Relaxed structures from a DFT study of CF3C(O)2CHC(O)CFO adsorbed on Cu(111)

They can include metastable forms and reference structures, such as a clean host or a free molecule. Learned potentials proposed many of the starting structures, and made any amorphous part.

A slab (C5Cu100F4HO4), relaxed in rev-vdW-DF2 with the first 50 atoms held:
114
Lattice="12.7551 0 0 -6.3776 11.0463 0 0 0 25" pbc="T T F"
Cu 1.275 0.736 6
Cu 3.826 0.736 6
Cu 6.378 0.736 6
Cu 8.929 0.736 6
Cu 11.48 0.736 6
Cu 0 2.946 6
Cu 2.551 2.946 6
Cu 5.102 2.946 6
Cu 7.653 2.946 6
Cu 10.204 2.946 6
Cu -1.276 5.155 6
Cu 1.275 5.155 6
Cu 3.826 5.155 6
Cu 6.378 5.155 6
Cu 8.929 5.155 6
Cu -2.551 7.364 6
Cu 0 7.364 6
Cu 2.551 7.364 6
Cu 5.102 7.364 6
Cu 7.653 7.364 6
Cu -3.827 9.573 6
Cu -1.276 9.573 6
Cu 1.275 9.573 6
Cu 3.826 9.573 6
Cu 6.378 9.573 6
Cu 0 0 8.083
Cu 2.551 0 8.083
Cu 5.102 0 8.083
Cu 7.653 0 8.083
Cu 10.204 0 8.083
Cu -1.276 2.209 8.083
Cu 1.276 2.209 8.083
Cu 3.826 2.209 8.083
Cu 6.378 2.209 8.083
Cu 8.929 2.209 8.083
Cu -2.551 4.418 8.083
Cu 0 4.418 8.083
Cu 2.551 4.418 8.083
Cu 5.102 4.418 8.083
Cu 7.653 4.418 8.083
Cu -3.827 6.628 8.083
Cu -1.276 6.628 8.083
Cu 1.275 6.628 8.083
Cu 3.826 6.628 8.083
Cu 6.378 6.628 8.083
Cu -5.102 8.837 8.083
Cu -2.551 8.837 8.083
Cu 0 8.837 8.083
Cu 2.551 8.837 8.083
Cu 5.102 8.837 8.083
Cu -0.01 1.473 10.132
Cu 2.547 1.481 10.142
Cu 5.107 1.479 10.143
Cu 7.648 1.463 10.142
Cu 10.198 1.464 10.137
Cu 6.38 3.688 10.144
Cu 8.923 3.672 10.138
Cu -2.546 5.88 10.138
Cu 5.101 5.898 10.148
Cu 1.281 8.108 10.14
Cu 3.836 8.11 10.136
Cu 2.548 10.314 10.137
Cu 5.101 10.312 10.14
Cu -1.28 3.68 10.156
Cu 1.269 3.694 10.165
Cu 3.826 3.691 10.15
Cu -0.002 5.888 10.163
Cu 2.542 5.896 10.167
Cu 7.659 5.916 10.178
Cu -3.828 8.108 10.173
Cu -1.291 8.099 10.173
Cu 6.399 8.098 10.182
Cu -5.09 10.309 10.162
Cu -2.546 10.308 10.171
Cu -0.034 10.29 10.196
Cu -2.612 7.291 12.147
Cu 8.92 0.74 12.208
Cu 11.463 0.742 12.21
Cu 1.251 0.786 12.192
Cu 3.828 0.825 12.18
Cu 6.373 0.755 12.211
Cu 0.003 2.921 12.21
Cu 7.631 2.925 12.208
Cu 10.181 2.899 12.205
Cu 2.552 2.969 12.219
Cu 5.104 2.97 12.212
Cu -1.287 5.015 12.222
Cu 8.889 5.062 12.181
Cu 3.837 5.167 12.217
Cu 6.36 5.156 12.201
Cu 0.133 7.447 12.161
Cu 2.602 7.388 12.202
Cu 5.1 7.378 12.209
Cu 1.297 9.618 12.209
Cu 3.822 9.593 12.209
Cu 6.337 9.617 12.203
Cu -3.877 9.69 12.227
Cu 1.311 5.148 12.256
Cu 7.599 7.414 12.329
Cu -1.276 9.605 12.336
O -1.098 6.603 13.469
O -3.835 7.324 13.829
O -2.699 9.374 13.819
C -3.171 8.291 14.6
C -1.109 6.86 14.794
O 0.896 5.569 15
F -5.233 9.492 15.003
C -2.035 7.649 15.38
C 0.024 6.228 15.502
C -4.191 8.883 15.623
H -1.96 7.839 16.45
F 8.055 7.913 16.415
F -3.604 9.802 16.424
F 0.023 6.463 16.841

A slab (C5Cu100F4HO4), relaxed in rev-vdW-DF2 with the first 50 atoms held:
114
Lattice="12.7551 0 0 -6.3776 11.0463 0 0 0 25" pbc="T T F"
Cu 1.275 0.736 6
Cu 3.826 0.736 6
Cu 6.378 0.736 6
Cu 8.929 0.736 6
Cu 11.48 0.736 6
Cu 0 2.946 6
Cu 2.551 2.946 6
Cu 5.102 2.946 6
Cu 7.653 2.946 6
Cu 10.204 2.946 6
Cu -1.276 5.155 6
Cu 1.275 5.155 6
Cu 3.826 5.155 6
Cu 6.378 5.155 6
Cu 8.929 5.155 6
Cu -2.551 7.364 6
Cu 0 7.364 6
Cu 2.551 7.364 6
Cu 5.102 7.364 6
Cu 7.653 7.364 6
Cu -3.827 9.573 6
Cu -1.276 9.573 6
Cu 1.275 9.573 6
Cu 3.826 9.573 6
Cu 6.378 9.573 6
Cu 0 0 8.083
Cu 2.551 0 8.083
Cu 5.102 0 8.083
Cu 7.653 0 8.083
Cu 10.204 0 8.083
Cu -1.276 2.209 8.083
Cu 1.276 2.209 8.083
Cu 3.826 2.209 8.083
Cu 6.378 2.209 8.083
Cu 8.929 2.209 8.083
Cu -2.551 4.418 8.083
Cu 0 4.418 8.083
Cu 2.551 4.418 8.083
Cu 5.102 4.418 8.083
Cu 7.653 4.418 8.083
Cu -3.827 6.628 8.083
Cu -1.276 6.628 8.083
Cu 1.275 6.628 8.083
Cu 3.826 6.628 8.083
Cu 6.378 6.628 8.083
Cu -5.102 8.837 8.083
Cu -2.551 8.837 8.083
Cu 0 8.837 8.083
Cu 2.551 8.837 8.083
Cu 5.102 8.837 8.083
Cu -0.004 1.485 10.137
Cu 7.658 1.476 10.135
Cu 10.208 1.488 10.139
Cu 6.37 3.672 10.145
Cu 8.931 3.684 10.138
Cu 5.093 5.886 10.149
Cu 7.648 5.885 10.138
Cu 1.277 8.1 10.141
Cu 3.825 8.107 10.139
Cu 6.364 8.107 10.139
Cu -5.108 10.312 10.144
Cu 0.006 10.307 10.132
Cu 2.564 10.325 10.129
Cu 5.093 10.326 10.138
Cu 2.574 1.447 10.197
Cu 5.085 1.447 10.185
Cu -1.278 3.712 10.176
Cu 1.279 3.676 10.161
Cu 3.825 3.673 10.152
Cu -2.544 5.924 10.207
Cu -0.002 5.883 10.161
Cu 2.544 5.886 10.161
Cu -3.829 8.092 10.168
Cu -1.29 8.104 10.174
Cu -2.562 10.302 10.177
Cu 1.224 0.76 12.202
Cu 6.445 0.783 12.186
Cu 8.95 0.756 12.204
Cu 11.463 0.751 12.21
Cu -0.007 2.943 12.218
Cu 2.558 2.921 12.227
Cu 5.092 2.928 12.214
Cu 7.651 2.949 12.209
Cu 10.191 2.946 12.213
Cu 1.305 5.126 12.236
Cu 3.824 5.136 12.217
Cu 6.341 5.121 12.212
Cu 8.876 5.123 12.186
Cu 7.535 7.307 12.176
Cu 0.116 7.409 12.156
Cu 2.586 7.363 12.204
Cu 5.068 7.353 12.213
Cu -3.988 9.607 12.19
Cu -1.155 9.618 12.162
Cu 1.349 9.605 12.177
Cu 3.823 9.584 12.211
Cu 6.295 9.577 12.191
Cu -1.287 5.101 12.283
Cu -2.71 7.397 12.312
Cu 3.815 0.697 12.379
O -1.192 6.832 13.561
O -3.458 8.632 13.808
O -1.832 10.322 13.85
C -2.546 9.348 14.589
C -0.981 7.329 14.802
O 0.729 5.672 15.092
F -4.263 10.973 15.087
C -1.564 8.441 15.312
C 0.063 6.568 15.534
C -3.381 10.12 15.663
H -1.264 8.745 16.314
F -4.085 9.266 16.438
F -2.582 10.851 16.475
F 0.242 6.991 16.815

A slab (C5Cu100F4HO4), relaxed in rev-vdW-DF2 with the first 50 atoms held:
114
Lattice="12.7551 0 0 -6.3776 11.0463 0 0 0 25" pbc="T T F"
Cu 1.275 0.736 6
Cu 3.826 0.736 6
Cu 6.378 0.736 6
Cu 8.929 0.736 6
Cu 11.48 0.736 6
Cu 0 2.946 6
Cu 2.551 2.946 6
Cu 5.102 2.946 6
Cu 7.653 2.946 6
Cu 10.204 2.946 6
Cu -1.276 5.155 6
Cu 1.275 5.155 6
Cu 3.826 5.155 6
Cu 6.378 5.155 6
Cu 8.929 5.155 6
Cu -2.551 7.364 6
Cu 0 7.364 6
Cu 2.551 7.364 6
Cu 5.102 7.364 6
Cu 7.653 7.364 6
Cu -3.827 9.573 6
Cu -1.276 9.573 6
Cu 1.275 9.573 6
Cu 3.826 9.573 6
Cu 6.378 9.573 6
Cu 0 0 8.083
Cu 2.551 0 8.083
Cu 5.102 0 8.083
Cu 7.653 0 8.083
Cu 10.204 0 8.083
Cu -1.276 2.209 8.083
Cu 1.276 2.209 8.083
Cu 3.826 2.209 8.083
Cu 6.378 2.209 8.083
Cu 8.929 2.209 8.083
Cu -2.551 4.418 8.083
Cu 0 4.418 8.083
Cu 2.551 4.418 8.083
Cu 5.102 4.418 8.083
Cu 7.653 4.418 8.083
Cu -3.827 6.628 8.083
Cu -1.276 6.628 8.083
Cu 1.275 6.628 8.083
Cu 3.826 6.628 8.083
Cu 6.378 6.628 8.083
Cu -5.102 8.837 8.083
Cu -2.551 8.837 8.083
Cu 0 8.837 8.083
Cu 2.551 8.837 8.083
Cu 5.102 8.837 8.083
Cu 2.555 1.466 10.139
Cu 5.097 1.48 10.148
Cu 1.27 3.67 10.136
Cu 6.376 3.688 10.149
Cu -2.558 5.896 10.14
Cu 7.637 5.901 10.137
Cu -3.826 8.105 10.141
Cu 6.375 8.101 10.138
Cu -5.098 10.303 10.138
Cu -2.548 10.301 10.146
Cu -0.007 10.316 10.143
Cu 2.552 10.315 10.141
Cu 5.108 10.306 10.13
Cu 0.001 1.469 10.155
Cu 7.65 1.48 10.151
Cu 10.207 1.482 10.163
Cu -1.276 3.678 10.162
Cu 3.817 3.707 10.179
Cu 8.934 3.685 10.166
Cu 0.013 5.888 10.172
Cu 2.552 5.899 10.171
Cu 5.076 5.887 10.182
Cu -1.242 8.078 10.198
Cu 1.268 8.098 10.172
Cu 3.812 8.1 10.161
Cu 1.334 5.086 12.143
Cu 1.291 0.693 12.209
Cu 3.841 0.716 12.214
Cu 11.469 0.707 12.203
Cu 6.37 0.758 12.214
Cu 8.921 0.754 12.216
Cu -0.003 2.809 12.215
Cu 2.585 2.855 12.188
Cu 5.114 2.946 12.207
Cu 7.636 2.955 12.218
Cu -1.416 5.229 12.164
Cu 6.373 5.168 12.211
Cu 8.869 5.176 12.2
Cu -2.579 7.406 12.216
Cu 5.136 7.405 12.199
Cu 7.651 7.383 12.211
Cu 2.599 7.479 12.227
Cu -3.825 9.575 12.213
Cu -1.274 9.588 12.214
Cu 3.843 9.621 12.19
Cu 6.386 9.579 12.205
Cu 1.269 9.656 12.182
Cu 10.163 2.933 12.251
Cu 3.876 5.21 12.327
Cu -0.001 7.387 12.342
O -0.17 4.395 13.468
O 2.576 5.078 13.832
O 1.438 7.126 13.818
C 1.916 6.047 14.602
C -0.15 4.627 14.797
O 10.606 3.326 14.993
F 3.978 7.251 14.999
C 0.785 5.403 15.388
C -1.276 3.981 15.501
C 2.937 6.644 15.621
F 3.447 5.678 16.417
F 2.35 7.566 16.418
H 0.724 5.574 16.461
F -1.268 4.191 16.843
